Relaxed structures: Al0.75Ga0.25As0.3125P0.6875/Al0.25Ga0.75As on AlP(001)

Each layer is strained to the substrate's lattice, and an alloy is one quasirandom cell.

Bulk Al0.75Ga0.25As0.3125P0.6875, strained in its (001) plane (12 Al, 5 As, 4 Ga and 11 P atoms), relaxed in r2SCAN+rVV10:
32
Lattice="7.7259 0 0 0 7.7259 0 0 0 11.1465" pbc="T T T"
Al 3.862 0.001 0.615
Al 0.041 3.907 0.698
Al 3.823 3.863 0.655
Al 0 7.68 0.659
As 1.946 0.007 2.09
As 5.78 0.007 2.091
P 1.947 3.861 2.093
As 5.78 3.855 2.09
Al 1.935 1.973 3.525
Ga 1.978 5.759 3.491
Ga 5.749 5.794 3.527
Al 5.793 1.932 3.564
P 0.009 1.938 4.913
P 3.856 1.936 4.914
As 0.009 5.789 4.913
P 3.855 5.785 4.907
Al 0.006 0.041 6.317
Al 0 3.822 6.326
Al 3.863 3.868 6.28
Ga 3.856 7.714 6.269
P 1.947 3.867 7.662
P 5.779 3.865 7.661
P 1.946 7.723 7.662
P 5.778 7.723 7.661
Al 1.98 1.932 9.008
Al 5.744 1.937 9.018
Al 1.935 5.795 9.033
Ga 5.79 5.788 9.043
As 0.005 1.939 10.416
P 3.856 1.941 10.421
P 0.007 5.785 10.409
P 3.855 5.786 10.414

A superlattice of the two layers (25 Al, 33 As, 23 Ga and 15 P atoms), relaxed in r2SCAN:
96
Lattice="7.7259 0 0 0 7.7259 0 0 0 34.1992" pbc="T T T"
Al 3.864 0.008 0.646
Al 0.043 3.864 0.707
Al 3.822 3.853 0.692
Al 7.725 7.721 0.661
As 1.938 0.017 2.104
As 5.788 0.017 2.106
P 1.94 3.849 2.114
As 5.788 3.844 2.108
Al 1.934 1.97 3.55
Ga 1.969 5.76 3.498
Ga 5.756 5.794 3.533
Al 5.793 1.931 3.587
P 0.008 1.937 4.932
P 3.856 1.936 4.931
As 0.008 5.789 4.927
P 3.855 5.784 4.906
Al 0.005 0.038 6.327
Al 0 3.824 6.336
Al 3.862 3.87 6.287
Ga 3.855 7.709 6.275
P 1.947 3.868 7.666
P 5.778 3.865 7.665
P 1.946 7.722 7.666
P 5.777 7.722 7.666
Al 1.979 1.931 9.007
Al 5.744 1.936 9.017
Al 1.935 5.795 9.035
Ga 5.789 5.787 9.044
As 0.005 1.938 10.414
P 3.856 1.94 10.415
P 0.007 5.786 10.407
P 3.855 5.787 10.412
Al 3.863 0.002 11.756
Al 0.041 3.908 11.837
Al 3.824 3.862 11.791
Al 0 7.678 11.802
As 1.947 0.005 13.229
As 5.778 0.007 13.231
P 1.949 3.863 13.224
As 5.779 3.856 13.223
Ga 1.987 5.753 14.627
Al 5.794 1.937 14.696
Al 1.935 1.978 14.653
Ga 5.739 5.79 14.663
P 0.012 1.943 16.034
P 3.854 1.94 16.036
As 0.009 5.793 16.036
P 3.855 5.786 16.054
Al 0.013 0.049 17.429
Ga 3.855 0.005 17.4
Ga 0 3.827 17.444
Ga 3.864 3.858 17.413
As 1.938 0.009 18.881
As 5.791 0.009 18.864
As 1.941 3.856 18.884
As 5.786 3.854 18.884
Al 1.942 1.931 20.339
Ga 5.781 1.927 20.343
Al 1.934 5.796 20.322
Ga 5.791 5.8 20.323
As 0.001 1.93 21.784
As 3.859 1.931 21.804
As 0.001 5.797 21.777
As 3.861 5.796 21.782
Ga 3.869 3.87 23.243
Ga 7.72 3.866 23.236
Ga 3.868 7.719 23.246
Ga 7.72 7.723 23.239
As 1.929 0.002 24.691
As 1.931 3.861 24.688
As 5.796 3.864 24.696
As 5.796 7.724 24.698
Al 1.93 1.932 26.144
Ga 5.793 1.933 26.149
Ga 1.931 5.793 26.142
Ga 5.795 5.792 26.147
As 0.001 1.927 27.599
As 3.86 1.929 27.6
As 3.865 5.796 27.6
As 7.725 5.801 27.597
Ga 3.866 3.863 29.05
Ga 7.724 3.866 29.044
Al 7.722 0 29.056
Ga 3.873 7.725 29.061
As 1.93 3.863 30.496
As 5.797 3.864 30.503
As 1.928 7.724 30.501
As 5.802 7.723 30.528
Al 1.927 1.932 31.947
Ga 5.801 1.943 31.971
Al 1.933 5.793 31.95
Ga 5.792 5.781 31.975
As 0.014 1.942 33.425
As 3.85 1.944 33.404
As 0.013 5.78 33.421
As 3.849 5.78 33.424
